Relaxed surfaces of Nb2Sc2AlClC2 (P63/mmc)

Miller indices refer to the conventional cell with roughly a = 3.2 Å, c = 26.2 Å. A slab's termination, or an adsorbate's site, needn't be the most stable one. Unless it was free, the lattice is the bulk crystal's, which may come from another functional.

A (0001) slab (2 Al, 4 C, 2 Cl, 4 Nb and 4 Sc atoms), relaxed in r2SCAN with the first 10 atoms held:
16
Lattice="3.229 0 0 -1.6145 2.7964 0 0 0 39.3058" pbc="T T F"
Nb 0 0 11.878
Al 0 1.864 14.058
Nb 0 0 16.239
C 1.614 0.932 17.47
Sc 0 1.864 18.639
Cl 0 0 20.667
Sc 1.614 0.932 22.695
C 0 1.864 23.863
Nb 0 0 25.095
Al 1.614 0.932 27.275
Cl 0 0 7.686
Sc 0 1.864 9.403
C 1.614 0.932 10.695
Nb 0 0 29.465
C 0 1.864 30.669
Sc 1.614 0.932 31.911

A (10-10) slab (8 Al, 16 C, 8 Cl, 16 Nb and 16 Sc atoms), relaxed in r2SCAN with the first 40 atoms held:
64
Lattice="3.229 0 0 0 26.4335 0 0 0 30.7462" pbc="T T F"
Sc 1.614 2.028 12.111
Sc 1.614 11.189 12.111
C 1.614 16.413 12.111
C 1.614 23.237 12.111
C 0 3.197 13.043
C 0 10.02 13.043
Sc 0 15.245 13.043
Al 0 19.825 13.043
Sc 0 24.406 13.043
Cl 1.614 0 13.975
Nb 1.614 4.428 13.975
Nb 1.614 8.789 13.975
Cl 1.614 13.217 13.975
Nb 1.614 17.645 13.975
Nb 1.614 22.005 13.975
Sc 0 2.028 14.907
Al 0 6.608 14.907
Sc 0 11.189 14.907
C 0 16.413 14.907
C 0 23.237 14.907
C 1.614 3.197 15.839
C 1.614 10.02 15.839
Sc 1.614 15.245 15.839
Al 1.614 19.825 15.839
Sc 1.614 24.406 15.839
Cl 0 0 16.771
Nb 0 4.428 16.771
Nb 0 8.789 16.771
Cl 0 13.217 16.771
Nb 0 17.645 16.771
Nb 0 22.005 16.771
Sc 1.614 2.028 17.703
Al 1.614 6.608 17.703
Sc 1.614 11.189 17.703
C 1.614 16.413 17.703
C 1.614 23.237 17.703
C 0 3.197 18.636
C 0 10.02 18.636
Sc 0 15.245 18.636
Sc 0 24.406 18.636
Al 0 19.825 7.619
Nb 1.614 17.851 8.709
Nb 1.614 21.799 8.709
C 0 16.543 9.253
C 0 23.107 9.253
Sc 1.614 15.307 10.135
Sc 1.614 24.344 10.135
Al 1.614 19.825 10.566
Cl 0 0.101 10.816
Cl 0 13.116 10.816
Nb 0 17.636 11.283
Nb 0 22.014 11.283
Nb 1.614 4.419 19.463
Nb 1.614 8.797 19.463
Cl 1.614 13.318 19.93
Cl 1.614 26.333 19.93
Al 0 6.608 20.181
Sc 0 2.09 20.612
Sc 0 11.127 20.612
C 1.614 3.326 21.493
C 1.614 9.891 21.493
Nb 0 4.634 22.037
Nb 0 8.582 22.037
Al 1.614 6.608 23.128

A (0001) slab (4 Al, 8 C, 4 Cl, 8 Nb and 8 Sc atoms), relaxed in r2SCAN:
32
Lattice="3.229 0 0 0 5.5928 0 0 0 41.3335" pbc="T T F"
Cl 0 0.091 7.599
Sc 0 1.845 9.448
Sc 1.614 4.68 9.397
C 0 3.732 10.645
C 1.614 0.93 10.663
Nb 1.614 2.803 11.867
Nb 0 5.585 11.873
Al 0 1.872 14.044
Al 1.614 4.655 14.05
Nb 0 0 16.24
Nb 1.614 2.796 16.24
C 1.614 0.932 17.466
C 0 3.729 17.466
Sc 0 1.864 18.639
Sc 1.614 4.661 18.639
Cl 0 0 20.666
Cl 1.614 2.796 20.667
Sc 1.614 0.932 22.695
Sc 0 3.728 22.695
C 0 1.864 23.867
C 1.614 4.66 23.867
Nb 0 0.001 25.093
Nb 1.614 2.796 25.094
Al 1.614 0.925 27.29
Al 0 3.734 27.284
Nb 1.614 2.804 29.46
Nb 0 5.586 29.467
C 0 1.867 30.67
C 1.614 4.657 30.688
Sc 1.614 0.951 31.886
Sc 0 3.709 31.937
Cl 1.614 2.706 33.734

A (10-11) slab (8 Al, 16 C, 8 Cl, 16 Nb and 16 Sc atoms), relaxed in r2SCAN with the first 42 atoms held:
64
Lattice="3.229 0 0 1.6145 26.581 0 0 0 30.8924" pbc="T T F"
Sc 1.614 1.33 11.837
Al 1.614 19.225 11.855
Cl 3.229 12.555 12.087
Sc 1.614 23.78 12.337
Nb 3.229 16.959 12.553
Sc 1.614 10.44 12.801
C 3.229 2.394 12.887
Nb 3.229 21.295 13.012
C 1.614 15.636 13.35
Cl 3.229 25.698 13.478
C 3.229 9.18 13.605
Nb 1.614 3.521 13.943
C 1.614 22.422 14.068
Sc 3.229 14.375 14.154
Nb 1.614 7.857 14.402
Sc 3.229 1.036 14.618
Al 3.229 18.931 14.636
Cl 1.614 12.261 14.868
Al 3.229 5.591 15.1
Sc 3.229 23.486 15.118
Nb 1.614 16.664 15.334
Sc 3.229 10.146 15.582
C 1.614 2.1 15.668
Nb 1.614 21.001 15.793
C 3.229 15.342 16.131
Cl 1.614 25.404 16.258
C 1.614 8.886 16.386
Nb 3.229 3.227 16.724
C 3.229 22.127 16.849
Sc 1.614 14.081 16.935
Nb 3.229 7.563 17.183
Sc 1.614 0.742 17.399
Al 1.614 18.636 17.417
Cl 3.229 11.967 17.649
Al 1.614 5.297 17.881
Sc 1.614 23.192 17.899
Nb 3.229 16.37 18.115
C 3.229 1.806 18.449
Sc 1.614 9.852 18.363
C 1.614 15.047 18.912
Cl 3.229 25.11 19.039
C 3.229 8.592 19.167
Nb 3.229 21.702 7.822
C 1.614 22.901 8.408
Al 3.229 19.389 9.364
Sc 3.229 24.037 9.425
Nb 1.614 17.207 10.009
Nb 1.614 21.598 10.31
Cl 1.614 26.136 10.345
C 3.229 15.892 10.496
Sc 1.614 14.645 11.329
C 3.229 22.756 11.285
Nb 1.614 2.936 19.4
Sc 3.229 13.816 19.686
Nb 1.614 7.288 19.861
Sc 3.229 0.504 20.278
Al 3.229 5.036 20.347
Cl 1.614 11.732 20.787
Sc 3.229 9.489 21.247
C 1.614 1.623 21.298
Nb 3.229 2.869 21.979
C 1.614 8.164 21.994
Nb 3.229 6.806 22.398
Al 1.614 4.724 23.266

A (10-13) slab (8 Al, 16 C, 8 Cl, 16 Nb and 16 Sc atoms), relaxed in r2SCAN with the first 27 atoms held:
64
Lattice="3.229 0 0 1.6145 27.7328 0 0 0 28.2406" pbc="T T F"
Al 3.229 3.479 11.677
C 1.614 13.671 11.978
Sc 3.229 12.275 12.513
Sc 1.614 21.852 12.618
Nb 3.229 0.837 12.794
Cl 1.614 10.06 12.788
Nb 3.229 19.283 12.781
Sc 3.229 26 12.957
Sc 3.229 7.845 13.063
C 1.614 6.449 13.598
Al 3.229 16.641 13.898
C 1.614 20.175 14.042
Nb 3.229 4.993 14.113
Nb 1.614 14.281 14.127
Cl 3.229 23.503 14.12
C 1.614 26.832 14.199
Al 1.614 2.633 14.342
C 3.229 12.825 14.643
Sc 1.614 11.429 15.178
Sc 3.229 21.007 15.284
Nb 1.614 18.437 15.446
Cl 3.229 9.214 15.453
Nb 3.229 27.724 15.46
Sc 1.614 25.154 15.622
Sc 1.614 6.999 15.728
C 3.229 5.603 16.263
Al 1.614 15.795 16.564
Nb 3.229 20.657 7.792
C 1.614 21.715 8.595
Al 3.229 18.108 8.918
Nb 1.614 15.871 9.089
C 3.229 14.485 9.273
Cl 3.229 10.837 9.71
Sc 1.614 13.074 9.788
Sc 3.229 22.65 9.817
Sc 3.229 0.549 10.115
Nb 1.614 20.081 10.214
Sc 1.614 8.614 10.366
C 3.229 7.242 10.825
Cl 1.614 24.345 11.216
Al 1.614 17.456 11.369
C 3.229 21.038 11.384
C 1.614 0.083 11.509
Nb 1.614 5.898 11.531
Nb 3.229 15.088 11.52
Nb 1.614 4.18 16.715
Nb 3.229 13.385 16.713
C 3.229 19.255 16.704
Al 3.229 1.804 16.897
C 3.229 25.937 16.874
Cl 1.614 22.54 17.013
C 1.614 12.037 17.405
Sc 3.229 10.659 17.874
Sc 1.614 19.904 18.041
Nb 1.614 26.892 18.04
Sc 3.229 6.193 18.451
Cl 1.614 8.437 18.527
Sc 3.229 24.303 18.488
C 1.614 4.782 18.966
Nb 3.229 3.397 19.155
Al 1.614 1.156 19.338
C 1.614 25.272 19.665
Cl 3.229 20.863 19.753
Nb 3.229 26.345 20.456

A (10-12) slab (8 Al, 16 C, 8 Cl, 16 Nb and 16 Sc atoms), relaxed in r2SCAN with the first 38 atoms held:
64
Lattice="3.229 0 0 0 27.0187 0 0 0 30.4124" pbc="T T F"
Nb 0 16.105 12.019
C 0 8.26 12.265
Sc 0 0.054 12.434
Sc 1.614 22.912 12.507
C 1.614 14.707 12.676
Nb 1.614 6.862 12.922
Nb 0 20.371 12.922
Sc 0 13.371 13.346
Al 0 4.536 13.382
C 1.614 1.005 13.588
Cl 1.614 11.194 13.838
Cl 0 24.703 13.838
C 1.614 21.383 14.089
Sc 0 9.017 14.33
Al 0 17.852 14.294
Nb 0 2.017 14.755
Nb 1.614 15.526 14.755
C 1.614 7.681 15
Sc 0 22.334 15.242
Sc 1.614 26.494 15.17
C 0 14.128 15.412
Nb 0 6.283 15.657
Nb 1.614 19.792 15.657
Al 1.614 3.957 16.118
Sc 1.614 12.792 16.082
C 0 0.426 16.324
Cl 0 10.615 16.574
Cl 1.614 24.124 16.574
C 0 20.804 16.824
Al 1.614 17.273 17.03
Sc 1.614 8.438 17.066
Nb 1.614 1.438 17.491
Nb 0 14.947 17.491
C 0 7.102 17.736
Sc 0 25.915 17.906
Sc 1.614 21.755 17.978
C 1.614 13.549 18.148
Nb 1.614 5.704 18.393
Nb 0 21.287 7.816
C 1.614 22.426 8.512
Al 0 18.849 9.166
Nb 1.614 16.628 9.547
Sc 0 23.46 9.633
C 0 15.261 9.872
Nb 1.614 20.943 10.279
Sc 1.614 13.917 10.546
Cl 0 11.678 10.718
Cl 1.614 25.464 10.76
C 0 22.004 11.358
Sc 1.614 9.554 11.62
Al 1.614 18.437 11.662
Al 0 3.372 18.751
Sc 0 12.255 18.792
C 1.614 26.824 19.055
Cl 1.614 10.131 19.694
Cl 0 23.364 19.652
Sc 0 7.892 19.867
Nb 0 0.866 20.133
C 1.614 6.548 20.54
Sc 1.614 25.367 20.779
Nb 0 5.181 20.865
Al 1.614 2.96 21.247
C 0 26.402 21.9
Nb 1.614 0.522 22.596

A (11-23) slab (14 Al, 28 C, 14 Cl, 28 Nb and 28 Sc atoms), relaxed in r2SCAN with the first 45 atoms held:
112
Lattice="5.5928 0 0 2.7964 26.8736 0 0 0 26.8735" pbc="T T F"
C 7.457 22.856 11.273
Sc 6.525 14.704 11.42
Al 1.864 5.918 11.452
Sc 3.729 24.006 11.483
C 4.661 15.854 11.631
Nb 5.593 8.063 11.845
Cl 5.593 26.001 11.849
Nb 2.796 17.065 11.853
C 3.729 9.274 12.067
Sc 4.661 1.122 12.214
Al 6.525 19.21 12.246
Sc 1.864 10.424 12.277
C 0.932 2.271 12.425
Nb 2.796 3.483 12.647
Cl 5.593 12.418 12.643
Nb 2.796 21.354 12.639
C 4.661 22.565 12.861
Al 4.661 5.627 13.04
Sc 3.729 14.413 13.008
Sc 6.525 23.715 13.071
C 1.864 15.563 13.219
Nb 2.796 7.772 13.433
Nb 5.593 16.774 13.441
Cl 2.796 25.71 13.437
C 6.525 8.983 13.655
Sc 1.864 0.831 13.802
Al 3.729 18.919 13.834
Sc 4.661 10.133 13.865
C 3.729 1.98 14.013
Nb 5.593 3.192 14.235
Cl 2.796 12.127 14.231
Nb 5.593 21.063 14.227
C 7.457 22.274 14.449
Al 1.864 5.336 14.628
Sc 6.525 14.122 14.596
Sc 3.729 23.424 14.659
C 4.661 15.272 14.807
Nb 5.593 7.481 15.021
Nb 2.796 16.483 15.029
Cl 5.593 25.419 15.025
C 3.729 8.692 15.243
Sc 4.661 0.54 15.39
Al 6.525 18.628 15.422
Sc 1.864 9.842 15.453
C 0.932 1.689 15.601
Sc 1.97 2.596 7.252
C 3.813 3.366 7.791
Sc 6.456 15.84 8.047
Cl 2.742 0.152 8.078
Nb 5.453 4.477 8.197
Sc 1.85 10.364 8.544
Al 1.718 6.454 8.601
C 4.599 16.59 8.589
Nb 5.419 8.415 8.923
C 3.785 9.653 8.936
Sc 4.645 1.739 8.958
Cl 5.653 13.267 8.971
Nb 2.948 17.712 8.957
C 0.938 2.915 9.186
Al 6.738 19.738 9.45
Sc 6.527 23.873 9.519
Nb 2.807 4.068 9.575
Nb 2.977 21.796 9.723
Sc 3.749 15.008 9.773
C 4.617 23.01 9.777
C 1.854 16.171 9.995
Cl 2.751 26.332 10.047
Al 4.57 6.153 10.115
Nb 5.592 17.349 10.349
Nb 2.796 8.337 10.35
C 6.539 9.564 10.407
Sc 1.842 1.397 10.511
Sc 4.666 10.732 10.571
C 3.724 2.525 10.825
Al 3.833 19.473 10.829
Cl 2.798 12.748 10.878
Nb 5.596 3.723 11.098
Nb 5.598 21.643 11.132
Nb 2.788 2.902 15.742
Nb 2.795 20.812 15.785
Cl 5.626 11.845 15.914
Al 4.54 5.073 16.049
C 4.666 22.015 16.048
Sc 3.706 13.765 16.247
Sc 6.549 23.148 16.358
C 1.841 14.93 16.475
Nb 2.803 7.227 16.556
Nb 5.588 16.157 16.559
Al 3.826 18.355 16.821
Cl 2.841 25.086 16.82
C 0.931 8.391 16.873
C 3.768 1.534 17.096
Nb 5.408 2.745 17.155
Sc 4.682 9.602 17.171
Sc 1.859 0.663 17.35
Nb 5.585 20.478 17.304
Al 1.612 4.831 17.393
Cl 2.815 11.403 17.56
C 7.453 21.635 17.69
Nb 5.388 6.855 17.903
C 4.602 14.794 17.911
Sc 3.747 22.814 17.91
Nb 2.961 16.023 17.952
Sc 6.44 13.802 18.146
Al 6.713 18.079 18.219
C 3.763 8.01 18.313
Sc 1.865 8.962 18.747
Nb 2.943 20.087 18.695
Cl 5.646 24.41 18.78
C 4.586 21.195 19.085
Cl 5.797 10.956 19.349
Sc 6.425 21.978 19.62

A (11-25) slab (14 Al, 28 C, 14 Cl, 28 Nb and 28 Sc atoms), relaxed in r2SCAN with the first 47 atoms held:
112
Lattice="5.5928 0 0 2.7964 27.6387 0 0 0 26.8403" pbc="T T F"
Nb 2.796 15.461 11.239
C 7.457 21.281 11.328
Sc 4.661 26.749 11.31
Cl 5.593 10.754 11.49
C 3.729 0.228 11.652
Nb 2.796 6.048 11.741
Sc 3.729 22.398 11.67
Al 6.525 17.546 11.876
Nb 5.593 1.406 12.011
C 0.932 7.226 12.101
Sc 3.729 12.694 12.082
Cl 5.593 24.338 12.262
Sc 4.661 8.343 12.442
C 1.864 13.811 12.424
Nb 2.796 19.631 12.513
Al 1.864 3.491 12.648
Nb 5.593 14.989 12.783
C 4.661 20.809 12.873
Sc 7.457 26.277 12.854
Cl 2.796 10.283 13.034
Sc 6.525 21.927 13.214
C 3.729 27.395 13.196
Nb 5.593 5.576 13.285
Al 3.729 17.074 13.42
Nb 2.796 0.934 13.555
C 3.729 6.754 13.645
Sc 6.525 12.222 13.626
Cl 2.796 23.866 13.806
Sc 1.864 7.872 13.986
C 4.661 13.34 13.968
Nb 5.593 19.16 14.057
Al 4.661 3.019 14.192
Nb 2.796 14.518 14.327
C 7.457 20.338 14.417
Sc 4.661 25.806 14.398
Cl 5.593 9.811 14.578
C 6.525 26.923 14.74
Nb 2.796 5.105 14.829
Sc 3.729 21.455 14.758
Al 6.525 16.603 14.964
Nb 5.593 0.463 15.1
C 0.932 6.282 15.189
Sc 3.729 11.751 15.17
Cl 5.593 23.395 15.35
Sc 4.661 7.4 15.53
C 1.864 12.868 15.512
Nb 2.796 18.688 15.601
Sc 6.429 14.711 7.315
Cl 5.65 12.2 7.871
C 4.588 15.424 7.934
Sc 1.966 0.564 8.124
Nb 2.948 16.486 8.444
C 3.8 1.329 8.731
Cl 5.579 25.716 8.678
Nb 2.616 6.796 8.875
Sc 4.663 8.899 8.925
Sc 3.749 13.685 8.918
C 0.962 7.889 9.021
Al 6.72 18.415 9.146
Nb 5.46 2.38 9.193
C 1.861 14.832 9.27
Cl 2.837 11.283 9.73
Nb 2.973 20.402 9.667
Sc 6.521 22.488 9.694
Sc 7.452 27.236 9.721
Nb 5.584 15.938 9.784
Al 1.683 4.342 9.857
C 4.614 21.604 9.861
C 0.955 0.739 10.073
Nb 5.567 6.465 10.329
Sc 6.55 13.18 10.426
C 3.74 7.677 10.503
Al 3.826 17.976 10.52
Nb 2.814 1.877 10.561
Cl 2.775 24.882 10.556
Sc 1.878 8.832 10.802
C 4.664 14.265 10.861
Nb 5.597 20.093 11.051
Al 4.613 3.96 11.215
Al 1.832 2.625 15.491
Nb 5.597 14.056 15.789
C 4.663 19.883 15.978
Sc 7.436 25.281 16
Nb 5.61 4.614 16.344
Cl 2.784 9.278 16.273
Al 3.825 16.172 16.322
C 3.708 26.419 16.34
Sc 6.55 20.965 16.415
Nb 2.752 0.011 16.546
C 3.753 5.792 16.767
Al 4.371 2.138 16.975
C 4.614 12.544 16.979
Sc 1.853 6.95 17.103
Sc 6.518 11.655 17.142
Nb 5.584 18.21 17.057
Cl 2.837 22.857 17.104
Nb 2.973 13.745 17.174
C 7.453 19.316 17.571
Nb 2.671 4.202 17.713
Al 6.719 15.733 17.694
C 6.483 26.17 17.753
Sc 3.749 20.46 17.922
Sc 4.62 25.165 17.887
Al 1.142 1.971 17.985
Nb 8.165 27.28 17.968
Cl 5.585 8.515 18.113
C 1.006 5.269 18.156
Nb 2.946 17.663 18.398
Sc 4.778 6.081 18.728
C 4.589 18.724 18.908
Cl 5.644 21.96 18.957
Sc 6.429 19.437 19.527

A (11-20) slab (14 Al, 28 C, 14 Cl, 28 Nb and 28 Sc atoms), relaxed in r2SCAN:
112
Lattice="5.5928 0 0 0 26.4335 0 0 0 24.587" pbc="T T F"
Cl 0 0 7.033
Cl 0 13.217 7.033
Sc 1.791 2.641 7.085
Sc 1.791 10.575 7.085
Sc 3.802 15.858 7.085
Sc 3.802 23.792 7.085
C 3.718 3.406 7.53
C 3.718 9.811 7.53
C 1.875 16.623 7.53
C 1.875 23.027 7.53
Nb 5.353 4.607 7.779
Nb 5.353 8.61 7.779
Nb 0.24 17.824 7.779
Nb 0.24 21.827 7.779
Al 1.634 6.608 7.914
Al 3.959 19.825 7.914
Cl 2.796 0 8.809
Cl 2.796 13.217 8.809
Sc 4.631 1.97 8.867
Sc 4.631 11.247 8.867
Sc 0.962 15.186 8.867
Sc 0.962 24.464 8.867
C 0.889 3.192 8.994
C 0.889 10.025 8.994
C 4.704 16.409 8.994
C 4.704 23.242 8.994
Nb 2.755 4.396 9.198
Nb 2.755 8.821 9.198
Nb 2.838 17.613 9.198
Nb 2.838 22.037 9.198
Al 4.522 6.608 9.416
Al 1.071 19.825 9.416
Cl 0 0 10.572
Sc 1.828 1.946 10.577
Sc 1.828 11.271 10.577
Cl 0 13.217 10.572
Sc 3.764 15.163 10.577
Sc 3.764 24.488 10.577
C 3.707 3.063 10.658
Nb 5.542 4.306 10.733
Nb 5.542 8.911 10.733
C 3.707 10.154 10.658
C 1.886 16.279 10.658
Nb 0.051 17.522 10.733
Nb 0.051 22.128 10.733
C 1.886 23.371 10.658
Al 1.742 6.608 10.83
Al 3.85 19.825 10.83
Cl 2.796 0 12.293
Sc 4.63 1.916 12.293
C 0.933 3.051 12.293
Nb 2.741 4.311 12.293
Al 4.609 6.608 12.293
Nb 2.741 8.905 12.293
C 0.933 10.166 12.293
Sc 4.63 11.3 12.293
Cl 2.796 13.217 12.293
Sc 0.963 15.133 12.293
C 4.66 16.268 12.293
Nb 2.851 17.528 12.293
Al 0.983 19.825 12.293
Nb 2.851 22.122 12.293
C 4.66 23.382 12.293
Sc 0.963 24.517 12.293
Al 1.742 6.608 13.757
Al 3.85 19.825 13.757
C 3.707 3.063 13.929
Nb 5.542 4.306 13.854
Nb 5.542 8.911 13.854
C 3.707 10.154 13.929
C 1.886 16.279 13.929
Nb 0.051 17.522 13.854
Nb 0.051 22.128 13.854
C 1.886 23.371 13.929
Cl 0 0 14.015
Sc 1.828 1.946 14.01
Sc 1.828 11.271 14.01
Cl 0 13.217 14.015
Sc 3.764 15.163 14.01
Sc 3.764 24.488 14.01
Al 4.522 6.608 15.171
Al 1.071 19.825 15.171
Nb 2.755 4.396 15.389
Nb 2.755 8.821 15.389
Nb 2.838 17.613 15.389
Nb 2.838 22.037 15.389
C 0.889 3.192 15.593
C 0.889 10.025 15.593
C 4.704 16.409 15.593
C 4.704 23.242 15.593
Sc 4.631 1.97 15.72
Sc 4.631 11.247 15.72
Sc 0.962 15.186 15.72
Sc 0.962 24.464 15.72
Cl 2.796 0 15.778
Cl 2.796 13.217 15.778
Al 1.634 6.608 16.673
Al 3.959 19.825 16.673
Nb 5.353 4.607 16.808
Nb 5.353 8.61 16.808
Nb 0.24 17.824 16.808
Nb 0.24 21.827 16.808
C 3.718 3.406 17.057
C 3.718 9.811 17.057
C 1.875 16.623 17.057
C 1.875 23.027 17.057
Sc 1.791 2.641 17.502
Sc 1.791 10.575 17.502
Sc 3.802 15.858 17.502
Sc 3.802 23.792 17.502
Cl 0 0 17.554
Cl 0 13.217 17.554

A (11-22) slab (14 Al, 28 C, 14 Cl, 28 Nb and 28 Sc atoms), relaxed in r2SCAN with the first 42 atoms held:
112
Lattice="5.5928 0 0 0 26.63 0 0 0 26.1181" pbc="T T F"
C 3.729 2.781 11.043
C 4.661 16.096 11.043
Nb 0 4.004 11.192
Nb 2.796 17.319 11.192
Al 1.864 6.168 11.456
Al 0.932 19.483 11.456
Nb 0 8.332 11.721
Nb 2.796 21.647 11.721
C 3.729 9.555 11.87
C 4.661 22.87 11.87
Sc 1.864 10.715 12.012
Sc 0.932 24.03 12.012
Cl 0 12.728 12.258
Cl 2.796 26.043 12.258
Sc 4.661 1.426 12.504
Sc 3.729 14.741 12.504
C 0.932 2.586 12.645
C 1.864 15.901 12.645
Nb 2.796 3.808 12.795
Nb 0 17.123 12.795
Al 4.661 5.972 13.059
Al 3.729 19.287 13.059
Nb 2.796 8.136 13.323
Nb 0 21.451 13.323
C 0.932 9.359 13.473
C 1.864 22.674 13.473
Sc 4.661 10.519 13.614
Sc 3.729 23.834 13.614
Cl 2.796 12.532 13.86
Cl 0 25.847 13.86
Sc 1.864 1.23 14.106
Sc 0.932 14.545 14.106
C 3.729 2.39 14.248
C 4.661 15.705 14.248
Nb 0 3.612 14.397
Nb 2.796 16.927 14.397
Al 1.864 5.777 14.662
Al 0.932 19.092 14.662
Nb 0 7.941 14.926
Nb 2.796 21.256 14.926
C 3.729 9.163 15.075
C 4.661 22.478 15.075
Cl 0.209 0.354 7.044
Sc 0.87 15.931 7.427
Sc 1.855 2.38 7.516
C 3.764 3.315 7.927
C 4.605 16.69 7.945
Nb 2.954 17.83 8.247
Nb 5.388 4.493 8.276
Sc 1.844 10.503 8.321
Cl 0.081 13.396 8.518
Sc 0.861 24.144 8.456
Al 1.647 6.511 8.64
Al 1.139 19.868 8.641
C 3.772 9.78 8.729
C 4.609 23.171 8.742
Nb 5.408 8.551 8.77
Nb 2.967 21.948 8.768
Cl 2.817 26.565 8.869
Sc 4.68 1.779 9.144
Sc 3.759 15.17 9.213
C 0.924 3.01 9.376
C 1.869 16.353 9.357
Nb 2.804 4.176 9.645
Nb 5.592 17.531 9.672
Al 3.838 19.684 10.016
Al 4.535 6.341 10.054
Nb 2.787 8.531 10.205
C 0.937 9.758 10.2
Nb 5.592 21.887 10.171
C 1.846 23.114 10.188
Sc 4.661 10.933 10.31
Sc 3.709 24.294 10.344
Cl 2.806 12.961 10.451
Cl 0.033 26.228 10.542
Sc 1.859 1.621 10.824
Sc 0.959 14.954 10.797
Sc 1.859 10.324 15.295
Sc 0.959 23.621 15.321
Cl 0.033 12.347 15.576
Cl 2.806 25.614 15.667
Sc 4.661 1.011 15.808
Sc 3.709 14.28 15.774
C 0.937 2.187 15.918
Nb 2.787 3.414 15.914
C 1.846 15.46 15.93
Nb 5.592 16.688 15.947
Al 4.535 5.604 16.065
Al 3.838 18.891 16.102
Nb 5.592 21.044 16.446
Nb 2.804 7.769 16.473
C 0.924 8.935 16.742
C 1.869 22.222 16.761
Sc 3.759 23.404 16.905
Sc 4.68 10.166 16.974
Cl 2.817 12.01 17.249
Nb 5.408 3.393 17.349
C 3.772 2.165 17.389
C 4.609 15.404 17.376
Nb 2.967 16.627 17.35
Al 1.647 5.434 17.478
Al 1.139 18.707 17.477
Cl 0.081 25.179 17.6
Sc 0.861 14.431 17.662
Sc 1.844 1.442 17.797
Nb 5.388 7.452 17.842
Nb 2.954 20.745 17.871
C 3.764 8.629 18.191
C 4.605 21.885 18.173
Sc 1.855 9.565 18.602
Sc 0.87 22.644 18.691
Cl 0.209 11.591 19.074

A (11-22) slab (14 Al, 28 C, 14 Cl, 28 Nb and 28 Sc atoms), relaxed in r2SCAN with the first 42 atoms held:
112
Lattice="5.5928 0 0 0 26.63 0 0 0 25.8722" pbc="T T F"
Sc 1.864 1.621 10.901
Sc 0.932 14.936 10.901
C 3.729 2.781 11.043
C 4.661 16.096 11.043
Nb 0 4.004 11.192
Nb 2.796 17.319 11.192
Al 1.864 6.168 11.456
Al 0.932 19.483 11.456
Nb 0 8.332 11.721
Nb 2.796 21.647 11.721
C 3.729 9.555 11.87
C 4.661 22.87 11.87
Sc 1.864 10.715 12.012
Sc 0.932 24.03 12.012
Cl 0 12.728 12.258
Cl 2.796 26.043 12.258
Sc 4.661 1.426 12.504
Sc 3.729 14.741 12.504
C 0.932 2.586 12.645
C 1.864 15.901 12.645
Nb 2.796 3.808 12.795
Nb 0 17.123 12.795
Al 4.661 5.972 13.059
Al 3.729 19.287 13.059
Nb 2.796 8.136 13.323
Nb 0 21.451 13.323
C 0.932 9.359 13.473
C 1.864 22.674 13.473
Sc 4.661 10.519 13.614
Sc 3.729 23.834 13.614
Cl 2.796 12.532 13.86
Cl 0 25.847 13.86
Sc 1.864 1.23 14.106
Sc 0.932 14.545 14.106
C 3.729 2.39 14.248
C 4.661 15.705 14.248
Nb 0 3.612 14.397
Nb 2.796 16.927 14.397
Al 1.864 5.777 14.662
Al 0.932 19.092 14.662
Nb 0 7.941 14.926
Nb 2.796 21.256 14.926
Cl 0.204 0.273 7.084
Cl 2.592 13.588 7.084
Sc 1.865 2.304 7.559
Sc 0.932 15.619 7.559
C 3.763 3.279 7.938
C 4.626 16.594 7.938
Nb 5.388 4.455 8.277
Nb 3.001 17.77 8.277
Sc 1.94 10.847 8.458
Sc 0.856 24.162 8.458
Al 1.611 6.518 8.682
C 3.777 9.858 8.744
Al 1.186 19.833 8.682
C 4.613 23.173 8.744
Nb 5.42 8.64 8.763
Nb 2.969 21.955 8.763
Cl 5.574 13.252 8.893
Cl 2.815 26.567 8.893
Sc 4.683 1.758 9.173
Sc 3.707 15.073 9.173
C 0.931 2.986 9.397
C 1.865 16.301 9.397
Nb 2.803 4.165 9.645
Nb 5.586 17.48 9.645
Al 4.527 6.364 9.999
Al 3.862 19.679 9.999
Nb 2.793 8.572 10.17
C 0.949 9.801 10.184
Nb 0.004 21.887 10.17
C 1.847 23.116 10.184
Sc 4.679 10.978 10.347
Sc 3.71 24.293 10.347
Cl 2.762 12.911 10.561
Cl 0.035 26.226 10.561
C 3.727 9.191 15.092
C 4.663 22.506 15.092
Sc 1.834 10.312 15.327
Sc 0.962 23.627 15.327
Cl 5.582 12.303 15.67
Cl 2.808 25.618 15.67
Sc 4.664 1.013 15.811
Sc 3.726 14.328 15.811
C 0.941 2.188 15.919
Nb 2.792 3.415 15.91
C 1.855 15.503 15.919
Nb 0.004 16.73 15.91
Al 4.549 5.604 16.051
Al 3.841 18.919 16.051
Nb 2.799 7.736 16.442
Nb 5.59 21.051 16.442
C 0.927 8.906 16.763
C 1.87 22.221 16.763
Sc 4.632 10.091 16.919
Sc 3.757 23.406 16.919
Nb 5.415 3.403 17.341
Nb 2.974 16.718 17.341
C 3.781 2.172 17.39
C 4.609 15.487 17.39
Al 1.694 5.408 17.518
Al 1.103 18.723 17.518
Cl 2.715 11.863 17.604
Cl 0.081 25.178 17.604
Sc 1.85 1.463 17.807
Sc 0.946 14.778 17.807
Nb 5.437 7.415 17.859
Nb 2.952 20.73 17.859
C 3.79 8.561 18.175
C 4.599 21.876 18.175
Sc 1.926 9.295 18.702
Sc 0.871 22.61 18.702
